Relaxed structures from a DFT study of interstitial H in amorphous Sn-Zn oxide (Sn:Zn = 1:2)

They can include metastable forms and reference structures, such as a clean host or a free molecule. Learned potentials proposed many of the starting structures, and made any amorphous part.

A periodic cell (HO88Sn22Zn44, charge +1), relaxed in r2SCAN:
155
Lattice="12.3162 0 0 0 12.3162 0 0 0 12.3162" pbc="T T T"
O 4.584 7.696 0.092
O 1.852 1.633 0.182
O 4.861 0.985 0.43
O 10.739 2.335 0.395
O 0.166 4.705 0.407
Zn 3.713 2.685 0.451
Sn 10.921 6.076 0.65
Zn 1.113 7.538 0.566
Zn 6.726 1.708 0.719
O 4.998 10.337 0.746
O 9.457 7.621 0.782
O 2.119 9.137 0.82
Zn 10.75 0.445 0.892
O 5.554 3.524 0.869
O 2.559 6.091 0.917
O 11.411 9.88 0.91
Zn 7.502 7.277 0.963
O 8.116 3.03 1.428
Sn 0.885 10.693 1.39
Sn 9.535 9.606 1.631
O 7.436 9.23 1.827
O 2.638 11.671 1.811
Sn 4.256 6.77 1.874
O 9.373 11.691 1.949
Zn 9.96 3.12 1.999
O 2.439 3.205 2.021
Zn 1.256 4.889 2.005
O 6.25 6.183 1.999
Sn 4.712 11.904 1.958
O 0.048 0.25 2.058
O 12.282 7.08 2.074
Sn 1.954 1.226 2.239
Sn 6.762 4.219 2.321
O 10.279 5.045 2.269
O 6.682 0.431 2.364
O 3.948 1.164 3.047
O 4.541 8.341 3.116
O 0.979 9.932 3.306
Zn 3.652 3.724 3.38
O 3.684 5.679 3.442
O 10.278 9.091 3.45
O 10.91 2.72 3.595
Sn 6.384 9.174 3.568
Sn 8.352 12.269 3.565
O 5.24 10.871 3.714
O 5.536 3.478 3.765
Sn 12.136 8.174 3.781
Zn 5.742 1.544 3.914
O 7.998 4.625 3.85
O 0.741 4.71 3.895
Zn 11.728 1.041 4.015
Zn 2.914 9.023 3.979
Sn 11.068 4.693 4.128
O 1.433 0.998 4.17
O 7.607 7.723 4.202
O 7.884 10.462 4.385
O 10.103 0.076 4.641
O 1.667 7.664 4.596
Zn 2.185 5.779 4.704
Zn 7.062 6.012 4.69
O 11.003 6.628 4.657
O 7.599 1.403 4.756
Zn 9.453 7.741 4.771
Zn 1.44 11.323 4.757
Zn 3.03 1.54 5.242
Zn 8.2 3.252 5.261
O 3.105 3.517 5.322
O 3.018 10.398 5.371
Zn 10.955 10.619 5.455
O 4.804 0.752 5.626
O 9.923 4.155 5.742
O 11.871 8.968 5.666
O 5.887 9.17 5.77
Sn 4.851 11.04 5.802
Zn 4.863 4.112 5.861
O 0.055 11.902 5.951
O 5.95 5.878 6.186
Sn 7.897 9.898 6.386
Zn 9.636 0.603 6.513
O 6.58 3.333 6.511
Zn 1.487 3.735 6.548
Zn 1.028 7.724 6.52
Zn 6.416 1.367 6.653
O 1.762 5.779 6.665
O 9.079 8.237 6.689
O 6.723 11.575 6.679
Zn 5.305 7.574 6.837
O 9.553 10.953 6.828
O 2.343 1.14 7.019
O 12.123 2.72 6.968
O 8.774 2.109 7.329
Sn 0.444 0.82 7.458
O 3.542 7.617 7.577
Sn 10.197 3.614 7.66
O 4.463 10.858 7.946
O 4.586 4.459 7.974
Sn 6.631 4.803 7.99
Zn 10.757 8.457 8.037
O 8.647 5.039 8.144
O 10.959 0.613 8.247
O 0.35 8.203 8.248
Zn 3.291 0.049 8.275
Zn 8.119 7.589 8.331
O 7.321 9.519 8.318
O 2.192 3.759 8.383
Sn 2.983 5.753 8.357
O 6.094 0.996 8.618
O 6.421 6.788 8.68
Zn 10.027 11.271 8.742
O 11.328 4.795 8.786
Zn 3.568 9.114 8.776
Sn 6.466 11.267 8.805
O 1.31 11.877 8.951
O 8.371 12.146 9.205
Sn 7.837 1.867 9.32
Zn 3.743 3.014 9.259
Zn 0.769 9.993 9.255
Zn 0.61 3.986 9.454
O 9.656 7.525 9.48
O 11.116 9.955 9.516
O 6.697 3.539 9.6
O 9.638 2.78 9.711
Zn 9.874 5.596 9.797
O 3.487 1.199 9.851
O 1.572 5.731 9.911
Zn 0.616 7.386 10.011
Zn 10.953 1.378 10.13
O 4.093 6.217 10.072
O 2.15 8.922 10.194
O 4.894 9.121 10.206
O 0.457 2.089 10.296
Sn 5.669 7.278 10.591
Sn 1.777 0.435 10.834
O 6.424 11.398 10.824
Zn 4.818 0.174 11.013
O 3.774 3.724 11.129
Zn 9.204 8.368 11.125
O 3.256 11.342 11.086
O 10.365 0.011 11.325
Zn 5.709 3.994 11.253
H 7.637 5.56 11.318
Zn 8.436 11.978 11.287
O 7.818 1.621 11.386
Zn 2.852 5.452 11.412
Zn 11.167 10.529 11.373
O 6.682 5.656 11.505
O 7.226 8.175 11.47
O 11.93 7.305 11.64
Zn 9.203 3.182 11.743
O 9.571 5.139 11.655
Sn 3.55 9.485 11.757
O 0.639 11.389 11.773
O 8.918 10.13 12
Zn 0.236 2.883 12.189
Zn 6.724 9.923 12.213

A periodic cell (HO88Sn22Zn44, charge +1), relaxed in HSE06:
155
Lattice="12.3162 0 0 0 12.3162 0 0 0 12.3162" pbc="T T T"
O 4.569 7.694 0.104
O 1.863 1.619 0.19
O 4.869 0.963 0.44
O 10.73 2.33 0.41
O 0.159 4.696 0.424
Zn 3.725 2.668 0.457
Sn 10.93 6.078 0.649
Zn 1.121 7.526 0.584
Zn 6.733 1.701 0.728
O 4.992 10.344 0.732
O 9.463 7.627 0.785
O 2.104 9.148 0.797
Zn 10.748 0.436 0.892
O 5.568 3.503 0.866
O 2.573 6.086 0.923
O 11.4 9.913 0.909
Zn 7.503 7.293 0.993
O 8.112 3.037 1.435
Sn 0.884 10.698 1.382
Sn 9.531 9.612 1.624
O 7.439 9.227 1.842
O 2.642 11.657 1.808
Sn 4.261 6.769 1.878
O 0.063 0.253 2.048
O 2.448 3.178 2.031
Zn 9.96 3.151 1.998
Zn 1.269 4.866 2.003
O 6.24 6.16 1.988
O 9.366 11.686 1.964
Sn 4.716 11.891 1.958
O 12.268 7.096 2.072
Sn 1.973 1.205 2.236
Sn 6.754 4.207 2.317
O 10.287 5.069 2.273
O 6.687 0.414 2.375
O 3.951 1.135 3.038
O 4.556 8.331 3.118
O 0.967 9.934 3.287
Zn 3.648 3.729 3.393
O 3.68 5.685 3.436
O 10.272 9.083 3.423
O 10.919 2.746 3.591
Sn 6.391 9.175 3.574
Sn 8.353 12.259 3.574
O 5.536 3.464 3.749
O 5.247 10.858 3.709
O 7.978 4.623 3.841
Sn 12.128 8.186 3.764
Zn 5.744 1.532 3.905
O 0.739 4.721 3.895
Zn 11.729 1.059 3.983
Zn 2.921 9.015 3.991
Sn 11.075 4.709 4.121
O 1.44 0.987 4.157
O 7.604 7.731 4.206
O 7.883 10.466 4.394
O 10.107 0.09 4.63
O 11.008 6.634 4.647
O 1.649 7.676 4.586
Zn 2.175 5.8 4.699
Zn 7.062 6.018 4.683
Zn 1.44 11.315 4.745
O 7.61 1.396 4.75
Zn 9.464 7.765 4.778
Zn 3.029 1.531 5.247
Zn 8.201 3.259 5.254
O 3.116 3.506 5.327
O 3.036 10.407 5.36
Zn 10.96 10.632 5.472
O 4.808 0.738 5.617
O 11.859 8.97 5.632
O 9.94 4.158 5.733
O 5.892 9.179 5.769
Sn 4.86 11.038 5.798
Zn 4.865 4.113 5.88
O 0.068 11.896 5.96
O 5.97 5.879 6.196
Sn 7.893 9.909 6.386
Zn 9.644 0.614 6.503
O 6.587 3.341 6.515
Zn 0.97 7.706 6.508
Zn 6.414 1.375 6.641
Zn 1.498 3.741 6.551
O 1.776 5.788 6.67
O 9.061 8.259 6.692
O 6.72 11.575 6.668
Zn 5.312 7.571 6.832
O 9.542 10.965 6.821
O 2.338 1.131 7.021
O 12.131 2.717 6.983
O 8.794 2.12 7.332
Sn 0.446 0.82 7.45
Sn 10.194 3.62 7.645
O 3.568 7.603 7.599
O 4.477 10.868 7.94
O 4.593 4.474 7.975
Sn 6.634 4.807 7.991
O 8.643 5.02 8.136
Zn 10.74 8.448 8.105
O 10.973 0.617 8.241
O 0.334 8.207 8.248
Zn 3.279 0.041 8.285
Zn 8.098 7.624 8.341
O 7.31 9.545 8.307
O 2.205 3.77 8.382
Sn 2.995 5.754 8.358
O 6.117 1.008 8.6
O 6.429 6.776 8.704
Zn 10.028 11.287 8.73
O 11.314 4.779 8.779
Zn 3.582 9.108 8.786
Sn 6.472 11.295 8.783
O 1.299 11.893 8.958
O 8.369 12.163 9.197
Sn 7.842 1.877 9.318
Zn 3.731 3.011 9.276
Zn 0.761 10.003 9.252
Zn 0.611 3.988 9.435
O 9.625 7.518 9.498
O 11.106 9.966 9.52
O 6.699 3.537 9.586
O 9.629 2.778 9.714
Zn 9.857 5.58 9.792
O 3.481 1.188 9.86
O 1.587 5.733 9.896
Zn 0.642 7.391 10.015
Zn 10.959 1.385 10.119
O 4.099 6.207 10.075
O 2.147 8.932 10.187
O 4.884 9.098 10.232
O 0.463 2.094 10.316
Sn 5.66 7.265 10.606
Sn 1.777 0.44 10.839
O 6.413 11.39 10.788
Zn 4.806 0.146 11.031
O 3.782 3.716 11.138
O 3.238 11.331 11.084
Zn 5.716 3.985 11.249
Zn 9.181 8.351 11.153
O 10.356 0.02 11.319
H 7.627 5.567 11.331
Zn 8.431 11.981 11.267
O 7.803 1.62 11.375
Zn 2.858 5.443 11.41
Zn 11.166 10.553 11.372
O 6.673 5.648 11.499
O 7.207 8.157 11.488
O 11.947 7.284 11.645
Zn 9.208 3.177 11.743
O 9.583 5.143 11.662
Sn 3.542 9.483 11.757
O 0.638 11.406 11.777
O 8.896 10.132 12.007
Zn 0.23 2.869 12.208
Zn 6.714 9.918 12.194

A periodic cell (O88Sn22Zn44), relaxed in r2SCAN:
154
Lattice="12.3162 0 0 0 12.3162 0 0 0 12.3162" pbc="T T T"
O 4.582 7.717 0.063
O 1.868 1.631 0.181
O 4.857 0.964 0.442
O 10.754 2.333 0.403
Zn 3.739 2.684 0.429
O 0.214 4.691 0.427
Zn 7.696 6.688 0.403
Zn 1.178 7.518 0.577
Zn 6.729 1.69 0.732
Sn 10.982 6.074 0.672
O 9.458 7.566 0.745
O 4.981 10.325 0.75
O 2.134 9.144 0.809
Zn 10.754 0.441 0.893
O 5.592 3.479 0.879
O 2.619 6.073 0.911
O 11.429 9.849 0.928
Sn 0.892 10.681 1.387
O 8.151 3.008 1.451
Sn 9.529 9.548 1.615
Sn 4.355 6.74 1.833
O 7.473 9.443 1.841
O 2.648 11.662 1.806
O 6.333 6.128 1.916
Zn 10.001 3.125 2.014
O 2.479 3.185 2.021
Zn 1.317 4.879 2.009
O 9.421 11.679 1.952
Sn 4.725 11.883 1.969
O 0.065 0.248 2.053
O 0.019 7.064 2.085
Sn 1.976 1.213 2.239
Sn 6.786 4.185 2.344
O 10.328 5.044 2.299
O 6.695 0.419 2.376
O 3.961 1.135 3.072
O 4.605 8.305 3.098
O 1.005 9.921 3.302
Zn 3.688 3.705 3.38
O 3.737 5.663 3.416
O 10.298 9.039 3.43
Sn 6.44 9.166 3.535
O 10.94 2.71 3.616
Sn 8.384 12.235 3.557
O 5.261 10.844 3.721
O 5.562 3.434 3.781
Sn 12.169 8.168 3.781
Zn 5.772 1.501 3.935
O 8.016 4.596 3.878
O 0.782 4.692 3.897
Zn 11.745 1.016 3.999
Zn 2.975 8.993 3.96
O 1.446 0.974 4.171
Sn 11.108 4.681 4.153
O 7.641 7.717 4.196
O 7.914 10.452 4.419
O 1.71 7.655 4.587
O 10.137 0.053 4.651
Zn 2.23 5.77 4.685
Zn 7.079 6.014 4.673
O 11.049 6.616 4.681
O 7.638 1.365 4.768
Zn 9.485 7.723 4.766
Zn 1.458 11.292 4.763
Zn 3.053 1.505 5.236
Zn 8.209 3.226 5.285
O 3.126 3.486 5.315
O 3.044 10.366 5.357
Zn 10.982 10.614 5.484
O 4.825 0.716 5.637
O 11.916 8.973 5.653
Zn 4.882 4.091 5.849
O 9.94 4.148 5.761
O 5.916 9.142 5.781
Sn 4.877 11.001 5.812
O 0.095 11.874 5.981
O 5.941 5.837 6.145
Sn 7.916 9.876 6.404
Zn 9.64 0.59 6.515
O 6.581 3.294 6.531
Zn 1.515 3.701 6.541
Zn 1.095 7.736 6.517
O 1.76 5.747 6.639
Zn 6.42 1.329 6.685
O 9.108 8.216 6.689
O 6.737 11.546 6.708
Zn 5.308 7.537 6.835
O 9.572 10.94 6.844
O 2.362 1.133 7.022
O 12.137 2.714 6.985
O 8.785 2.094 7.341
Sn 0.46 0.815 7.47
O 3.497 7.618 7.503
Sn 10.19 3.606 7.681
O 4.463 10.84 7.944
O 4.576 4.463 7.966
Sn 6.615 4.784 8.003
Zn 10.772 8.421 8.04
O 8.627 5.03 8.161
O 0.366 8.193 8.236
Zn 3.323 0.055 8.286
O 10.97 0.609 8.257
Sn 2.961 5.746 8.334
Zn 8.133 7.535 8.327
O 7.366 9.495 8.338
O 2.197 3.739 8.387
O 6.083 0.94 8.648
O 6.386 6.803 8.589
O 11.29 4.775 8.839
Zn 3.559 9.071 8.756
Sn 6.467 11.213 8.841
Zn 10.037 11.268 8.759
O 1.32 11.875 8.957
O 8.373 12.129 9.22
Sn 7.818 1.843 9.344
Zn 3.771 3.03 9.283
Zn 0.767 9.993 9.265
Zn 0.603 3.975 9.443
O 9.676 7.478 9.467
O 11.119 9.936 9.524
O 6.639 3.482 9.579
O 9.609 2.777 9.736
O 3.496 1.207 9.865
Zn 9.791 5.545 9.866
O 1.547 5.71 9.896
O 4.023 6.305 10.008
Zn 0.625 7.384 10.01
Zn 10.947 1.389 10.138
O 2.147 8.921 10.184
O 4.894 9.121 10.166
O 0.458 2.082 10.3
Sn 5.675 7.265 10.556
Sn 1.785 0.431 10.836
O 6.442 11.36 10.863
Zn 4.837 0.157 11.023
O 3.814 3.759 11.134
Zn 9.213 8.405 11.058
O 3.265 11.338 11.071
O 10.366 0.017 11.323
Zn 5.762 4.08 11.292
Zn 8.434 11.946 11.304
O 7.816 1.6 11.407
Zn 2.866 5.473 11.382
O 6.662 5.719 11.375
O 7.254 8.222 11.376
Zn 11.154 10.524 11.394
O 9.621 5.121 11.743
O 11.991 7.296 11.662
Sn 3.562 9.478 11.737
Zn 9.181 3.181 11.782
O 0.64 11.385 11.772
O 9.012 10.116 11.976
Zn 0.249 2.877 12.192
Zn 6.724 9.841 12.293

A periodic cell (HO88Sn22Zn44, charge -1), relaxed in r2SCAN:
155
Lattice="12.3162 0 0 0 12.3162 0 0 0 12.3162" pbc="T T T"
O 4.611 7.709 0.097
O 1.839 1.642 0.237
O 10.703 2.439 0.413
O 4.794 0.905 0.494
Zn 3.808 2.659 0.523
O 0.207 4.726 0.622
Zn 1.129 7.481 0.583
Zn 6.756 1.521 0.833
O 2.064 9.124 0.831
O 4.945 10.28 0.803
Zn 10.71 0.509 0.943
O 5.779 3.286 0.899
O 2.594 6.106 0.869
Sn 10.996 6.108 0.901
O 11.389 9.799 0.874
H 8.171 4.343 1.015
O 9.474 7.51 1.046
Sn 0.802 10.662 1.406
Sn 9.485 9.529 1.534
O 7.431 9.473 1.766
O 2.549 11.636 1.828
O 9.319 11.654 1.826
Sn 4.296 6.728 1.876
Sn 4.589 11.83 2.01
O 0.011 0.232 2.055
Zn 9.947 3.016 2.108
O 2.514 3.176 2.069
Zn 1.417 4.896 2.144
O 0.008 7.151 2.173
Sn 1.911 1.214 2.271
O 8.232 2.096 2.326
Sn 6.995 4.043 2.341
O 10.26 4.956 2.384
O 6.043 5.897 2.354
O 6.474 0.25 2.467
O 3.87 1.091 3.126
O 4.527 8.289 3.143
Sn 8.321 0.159 3.374
Zn 3.757 3.733 3.411
O 3.394 5.655 3.357
O 10.231 9.13 3.447
O 0.919 9.925 3.366
Sn 6.389 9.285 3.466
O 11.12 2.726 3.602
O 5.602 3.356 3.761
O 5.008 10.757 3.799
Sn 12.059 8.217 3.94
Zn 5.695 1.444 4.001
O 7.973 4.667 3.988
O 0.726 4.76 4.007
Zn 2.922 9.039 3.985
Zn 11.731 1.032 4.147
O 1.411 0.931 4.195
Sn 11.069 4.666 4.221
O 7.426 7.765 4.159
Zn 6.63 6.053 4.34
O 7.754 10.585 4.413
O 10.025 0.12 4.515
Zn 9.272 7.692 4.576
O 10.898 6.648 4.678
Zn 2.128 5.837 4.784
O 1.617 7.752 4.751
Zn 1.361 11.276 4.854
O 7.594 1.305 4.981
Zn 3.008 1.469 5.228
Zn 8.098 3.311 5.346
O 3.107 3.437 5.332
Zn 10.757 10.72 5.315
O 2.915 10.321 5.516
O 4.753 0.667 5.694
O 9.967 4.023 5.798
O 11.682 9.105 5.791
Zn 4.823 4.074 5.863
Sn 4.78 10.959 5.911
O 12.24 11.986 5.934
O 5.85 9.167 5.96
O 5.794 5.822 6.071
Zn 9.162 0.678 6.263
Sn 7.828 9.896 6.418
O 8.966 8.237 6.513
O 6.488 3.269 6.57
Zn 1.554 3.67 6.593
O 1.816 5.727 6.721
Zn 1.499 7.829 6.7
Zn 6.297 1.328 6.766
O 9.43 11.09 6.768
O 6.648 11.546 6.826
Zn 5.321 7.511 6.89
O 2.281 1.119 7.016
O 12.156 2.798 7.122
Sn 0.372 0.847 7.483
O 8.753 2.145 7.456
O 3.464 7.65 7.571
Zn 10.933 8.548 7.641
Sn 10.162 3.674 7.776
O 8.546 5.061 7.884
O 4.56 4.428 8.027
Sn 6.556 4.777 7.979
Zn 8.432 7.018 7.965
O 4.406 10.874 8.045
O 0.489 8.293 8.246
Zn 3.237 0.085 8.322
O 10.98 0.707 8.402
Sn 2.983 5.708 8.396
O 2.227 3.712 8.461
O 6.471 6.81 8.55
O 7.573 9.639 8.525
Zn 10.004 11.39 8.628
O 6.066 1.006 8.749
Zn 3.572 9.144 8.813
O 11.326 4.876 8.87
Sn 6.489 11.285 8.919
O 1.294 11.919 8.992
O 9.828 7.625 9.152
Zn 0.713 10.061 9.304
O 8.376 12.221 9.325
Sn 7.84 1.903 9.411
Zn 3.788 3.025 9.397
Zn 0.597 3.949 9.436
O 11.056 10.043 9.45
O 6.711 3.574 9.621
O 9.635 2.874 9.778
O 3.459 1.203 9.922
O 1.575 5.716 9.941
O 4.07 6.302 10.018
Zn 0.807 7.477 10.034
Zn 8.825 8.989 10.142
Zn 10.957 1.439 10.221
Zn 10.619 6.156 10.152
O 2.153 8.962 10.235
O 4.903 9.124 10.224
O 0.458 2.158 10.406
Sn 5.717 7.268 10.553
Sn 1.749 0.438 10.898
O 6.435 11.401 10.946
Zn 4.789 0.142 11.066
O 3.227 11.322 11.128
O 3.91 3.758 11.234
O 7.349 8.231 11.217
O 10.37 0.084 11.401
Zn 5.896 4.03 11.393
Zn 2.934 5.454 11.405
Zn 11.072 10.555 11.356
Zn 8.451 12.024 11.401
O 7.854 1.74 11.513
O 6.611 5.765 11.533
O 11.945 7.154 11.581
Zn 9.299 3.398 11.7
O 9.733 5.345 11.713
Sn 3.547 9.458 11.804
O 9 10.109 11.817
O 0.601 11.361 11.768
Zn 0.25 2.947 12.282
Zn 8.139 6.637 12.272
Zn 6.706 9.8 12.255

A periodic cell (HO88Sn22Zn44, charge -1), relaxed in HSE06:
155
Lattice="12.3162 0 0 0 12.3162 0 0 0 12.3162" pbc="T T T"
O 4.596 7.707 0.111
O 1.851 1.624 0.244
O 10.692 2.436 0.441
O 4.808 0.89 0.504
Zn 3.822 2.645 0.529
O 0.195 4.721 0.641
Zn 1.129 7.473 0.602
Zn 6.769 1.526 0.842
O 2.05 9.131 0.813
O 4.943 10.287 0.787
Zn 10.706 0.499 0.947
O 5.788 3.278 0.901
O 2.6 6.104 0.867
Sn 10.997 6.111 0.905
O 11.38 9.83 0.873
O 9.491 7.521 1.022
H 8.158 4.376 1.063
Sn 0.802 10.665 1.399
Sn 9.485 9.53 1.524
O 7.437 9.47 1.764
O 2.557 11.618 1.832
O 9.314 11.648 1.837
Sn 4.283 6.733 1.882
O 0.03 0.235 2.047
Sn 4.598 11.818 2.009
Zn 9.923 3.039 2.123
O 2.518 3.15 2.075
Zn 1.423 4.878 2.146
O 12.31 7.162 2.176
Sn 1.934 1.191 2.266
O 8.218 2.089 2.333
Sn 6.971 4.046 2.352
O 10.259 4.978 2.393
O 6.004 5.879 2.363
O 6.48 0.232 2.473
O 3.874 1.064 3.115
O 4.53 8.29 3.135
O 3.366 5.664 3.349
Sn 8.32 0.157 3.374
Zn 3.74 3.744 3.425
O 10.226 9.115 3.418
O 0.9 9.926 3.353
Sn 6.399 9.29 3.455
O 11.092 2.745 3.62
O 5.587 3.348 3.757
O 5.025 10.744 3.794
Sn 12.045 8.228 3.936
Zn 5.697 1.437 3.986
O 7.951 4.66 3.988
O 0.713 4.757 4.011
Zn 2.925 9.032 3.996
Zn 11.734 1.047 4.114
O 7.415 7.771 4.147
O 1.418 0.929 4.178
Sn 11.065 4.682 4.22
Zn 6.626 6.06 4.341
O 7.754 10.58 4.416
O 10.026 0.129 4.501
Zn 9.271 7.715 4.574
O 10.899 6.656 4.67
Zn 2.096 5.855 4.776
O 1.596 7.768 4.759
Zn 1.364 11.276 4.837
O 7.6 1.302 4.977
Zn 3.009 1.461 5.23
O 3.116 3.426 5.339
Zn 10.759 10.743 5.326
Zn 8.105 3.323 5.356
O 2.934 10.336 5.501
O 4.756 0.651 5.682
O 9.985 4.046 5.805
O 11.648 9.107 5.774
Zn 4.829 4.077 5.875
Sn 4.792 10.955 5.907
O 12.252 11.993 5.93
O 5.853 9.175 5.977
O 5.799 5.825 6.08
Zn 9.154 0.682 6.248
Sn 7.822 9.902 6.415
O 8.938 8.243 6.507
O 6.495 3.277 6.578
Zn 1.569 3.669 6.603
Zn 6.293 1.335 6.748
O 1.845 5.724 6.728
Zn 1.512 7.806 6.716
O 9.416 11.096 6.761
O 6.647 11.546 6.814
Zn 5.33 7.509 6.906
O 2.278 1.108 7.017
O 12.167 2.795 7.145
Sn 0.378 0.846 7.474
O 8.773 2.156 7.454
O 3.472 7.641 7.591
Zn 10.935 8.545 7.642
Sn 10.16 3.682 7.771
O 8.54 5.053 7.873
O 4.569 4.434 8.031
Sn 6.557 4.779 7.982
Zn 8.435 7.01 7.959
O 4.422 10.88 8.04
O 0.489 8.301 8.242
Zn 3.228 0.074 8.331
O 11.001 0.697 8.395
Sn 3 5.702 8.402
O 2.241 3.716 8.468
O 7.573 9.667 8.517
O 6.475 6.798 8.565
Zn 10.004 11.396 8.614
O 6.089 1.019 8.726
Zn 3.583 9.145 8.825
O 11.315 4.865 8.875
Sn 6.504 11.314 8.895
O 1.29 11.932 8.999
O 9.822 7.622 9.15
Zn 0.708 10.07 9.307
O 8.379 12.241 9.313
Sn 7.848 1.914 9.401
Zn 3.781 3.016 9.415
Zn 0.598 3.943 9.421
O 11.05 10.05 9.451
O 6.727 3.58 9.615
O 9.639 2.865 9.766
O 3.456 1.189 9.932
O 1.592 5.72 9.925
O 4.083 6.29 10.019
Zn 0.822 7.477 10.03
Zn 8.805 8.989 10.133
Zn 10.971 1.431 10.204
Zn 10.615 6.154 10.162
O 2.151 8.97 10.235
O 4.89 9.101 10.249
O 0.463 2.16 10.429
Sn 5.711 7.261 10.569
Sn 1.751 0.438 10.904
O 6.426 11.394 10.906
Zn 4.78 0.112 11.085
O 3.212 11.311 11.135
O 3.918 3.752 11.243
O 7.342 8.22 11.211
O 10.369 0.094 11.4
Zn 5.902 4.031 11.394
Zn 2.942 5.449 11.402
Zn 11.064 10.569 11.355
Zn 8.454 12.029 11.375
O 7.849 1.737 11.495
O 6.599 5.77 11.548
O 11.957 7.13 11.581
Zn 9.327 3.383 11.682
O 9.734 5.337 11.729
Sn 3.542 9.454 11.808
O 8.984 10.114 11.817
O 0.601 11.376 11.773
Zn 6.71 9.795 12.244
Zn 0.24 2.933 12.306
Zn 8.144 6.63 12.273

A periodic cell (HO88Sn22Zn44, charge +1), relaxed in r2SCAN:
155
Lattice="12.3162 0 0 0 12.3162 0 0 0 12.3162" pbc="T T T"
O 4.59 7.676 0.08
O 1.843 1.626 0.205
O 4.834 0.968 0.48
O 10.73 2.331 0.473
Zn 3.74 2.688 0.462
O 0.075 4.694 0.528
Zn 1.1 7.465 0.55
Zn 7.51 7.063 0.665
Zn 6.704 1.707 0.757
O 2.078 9.085 0.803
O 4.957 10.308 0.797
Zn 10.741 0.419 0.93
O 5.594 3.498 0.909
O 2.553 6.065 0.901
Sn 10.916 6.125 0.895
O 11.415 9.782 0.885
O 9.395 7.491 1.009
Sn 0.857 10.637 1.409
O 8.14 3.035 1.459
Sn 9.517 9.509 1.553
O 7.433 9.326 1.79
O 2.615 11.623 1.842
Sn 4.274 6.747 1.862
O 9.356 11.623 1.934
O 2.446 3.171 2.03
Zn 1.297 4.843 2.029
O 6.243 6.143 1.983
Sn 4.689 11.879 1.999
O 0.033 0.197 2.083
Zn 9.96 3.074 2.099
O 12.293 7.136 2.119
Sn 1.942 1.187 2.244
O 6.664 0.399 2.39
Sn 6.777 4.206 2.377
O 10.238 5.003 2.401
O 3.932 1.126 3.094
O 4.529 8.315 3.119
Zn 3.646 3.697 3.39
O 3.637 5.657 3.417
O 10.282 9.096 3.439
O 0.968 9.893 3.355
Sn 6.39 9.162 3.522
Sn 8.329 12.18 3.57
O 10.972 2.694 3.654
O 5.518 3.434 3.783
O 5.219 10.823 3.755
O 0.749 4.735 3.91
Sn 12.112 8.178 3.91
Zn 5.755 1.504 3.953
O 7.966 4.584 3.953
Zn 2.91 9.011 3.969
Zn 11.733 0.992 4.055
O 7.526 7.654 4.103
O 1.434 0.962 4.175
Sn 11.095 4.662 4.223
O 7.85 10.405 4.45
O 10.071 0.057 4.64
Zn 9.366 7.724 4.612
Zn 2.188 5.768 4.727
Zn 6.979 5.994 4.715
O 10.961 6.627 4.68
O 1.656 7.68 4.701
O 7.607 1.335 4.792
Zn 1.442 11.305 4.799
Zn 3.046 1.471 5.227
O 3.087 3.449 5.321
Zn 8.207 3.212 5.359
O 3.003 10.345 5.416
Zn 10.879 10.656 5.394
O 4.803 0.677 5.654
Zn 4.841 4.048 5.826
O 9.98 4.096 5.815
O 11.745 9.005 5.788
O 5.892 9.116 5.884
Sn 4.849 10.969 5.856
O 0.019 11.928 5.935
O 5.828 5.814 6.167
Zn 9.575 0.601 6.525
O 6.522 3.257 6.525
Sn 7.868 9.822 6.496
Zn 1.554 3.647 6.613
O 8.994 8.148 6.552
Zn 6.39 1.303 6.687
O 1.828 5.696 6.687
Zn 1.419 7.742 6.66
O 9.519 10.929 6.834
O 6.709 11.509 6.762
Zn 5.308 7.524 6.928
O 2.324 1.128 7.014
O 12.146 2.757 7.129
O 8.762 2.132 7.367
Sn 0.42 0.818 7.47
O 3.456 7.622 7.568
Zn 10.91 8.492 7.66
Sn 10.159 3.677 7.786
O 8.537 5.026 7.917
O 4.547 4.389 7.987
Sn 6.541 4.741 7.983
Zn 8.425 6.976 8.038
O 4.441 10.851 7.993
O 10.931 0.6 8.243
O 0.462 8.238 8.236
Zn 3.289 0.076 8.296
Sn 2.989 5.691 8.388
O 2.214 3.708 8.472
O 7.522 9.581 8.545
O 6.48 6.796 8.574
O 6.065 0.979 8.661
Zn 9.994 11.26 8.73
Zn 3.568 9.123 8.791
O 11.332 4.846 8.899
Sn 6.47 11.261 8.882
O 1.296 11.899 8.971
O 9.785 7.6 9.241
Zn 0.737 10.029 9.248
Sn 7.806 1.877 9.347
Zn 3.804 2.998 9.349
O 8.371 12.188 9.257
Zn 0.607 3.929 9.461
O 11.109 9.975 9.509
O 6.675 3.543 9.622
O 9.621 2.793 9.742
O 3.469 1.186 9.902
O 1.59 5.726 9.948
O 4.131 6.24 10.019
Zn 0.8 7.468 10.029
Zn 10.942 1.357 10.109
Zn 10.653 6.128 10.154
O 2.144 8.95 10.221
O 4.891 9.093 10.2
Zn 8.822 8.863 10.332
O 0.427 2.087 10.356
Sn 5.762 7.255 10.532
Sn 1.758 0.413 10.872
O 6.418 11.412 10.9
Zn 4.792 0.161 11.062
O 3.243 11.316 11.12
O 3.884 3.761 11.174
Zn 8.441 11.999 11.339
O 10.368 0.048 11.36
O 7.797 1.629 11.421
Zn 5.83 4.171 11.36
Zn 2.941 5.467 11.405
O 7.25 8.304 11.368
Zn 11.124 10.527 11.376
O 6.836 5.785 11.49
H 8.692 5.467 11.568
O 11.852 7.102 11.558
O 9.62 5.136 11.672
Zn 9.213 3.075 11.781
Sn 3.562 9.451 11.779
O 0.616 11.371 11.802
O 8.992 10.119 11.879
Zn 0.21 2.883 12.234
Zn 6.695 9.929 12.282
